Relaxed structures: Im-3m K(110) on F-43m ZnS(110)

2 cells of K(110) on 2 of ZnS(110), with [001] along [001]; the film is strained by +1.2% and +1.2% in the plane and −1.0% along its normal. The learned potential PET-MAD placed the film on the substrate, for up to three pairs of terminations. DFT then relaxed up to 6 Å on each side of the interface, with the rest of the substrate held and the rest of the film rigid, and the same atoms of each slab alone.

The interface (K8S20Zn20), relaxed in r2SCAN+rVV10:
48
Lattice="0 5.3705 0 -7.595 0 0 0 0 44.8" pbc="T T F"
S -3.799 4.121 6.959
S -0.002 4.121 6.959
Zn -5.699 3.067 7.524
Zn -1.902 3.067 7.524
Zn -7.593 5.366 8.899
Zn -3.796 5.366 8.899
S -5.695 1.343 9.001
S -1.898 1.343 9.001
Zn -5.695 2.696 10.907
Zn -1.898 2.696 10.907
S -7.594 4.047 10.857
S -3.796 4.047 10.857
Zn -3.798 0 12.777
Zn 0 0 12.777
S -5.696 1.343 12.777
S -1.899 1.343 12.777
Zn -5.696 2.685 14.676
Zn -1.899 2.685 14.676
S -3.798 4.028 14.676
S 0 4.028 14.676
Zn -3.798 0 16.575
Zn 0 0 16.575
S -5.696 1.343 16.575
S -1.899 1.343 16.575
Zn -5.696 2.685 18.474
Zn -1.899 2.685 18.474
S -3.798 4.028 18.474
S 0 4.028 18.474
Zn -0.002 0.042 20.316
S -5.688 1.37 20.391
S -1.911 1.37 20.39
Zn -3.8 5.37 20.393
S -0.005 4.013 22.187
Zn -5.635 2.72 22.325
Zn -1.97 2.721 22.323
S -3.803 4.11 22.347
Zn -0.007 0.432 23.519
S -5.736 1.446 24.261
S -1.875 1.447 24.258
Zn -3.805 0.005 24.419
K -3.808 2.734 26.407
K -0.024 0.855 26.782
K -4.062 0.61 30.322
K -0.274 3.457 30.648
K -0.254 0.773 34.332
K -4.052 3.458 34.332
K -4.05 0.771 38.04
K -0.253 3.457 38.04

The strained slab of Im-3m K(110) alone (K8), relaxed in r2SCAN+rVV10:
8
Lattice="0 5.3705 0 -7.595 0 0 0 0 25.6" pbc="T T F"
K -7.466 0.887 7.285
K -3.67 3.571 7.267
K -4.045 0.899 10.952
K -0.241 3.579 10.96
K -0.236 0.89 14.625
K -4.034 3.575 14.625
K -4.032 0.889 18.333
K -0.235 3.574 18.333
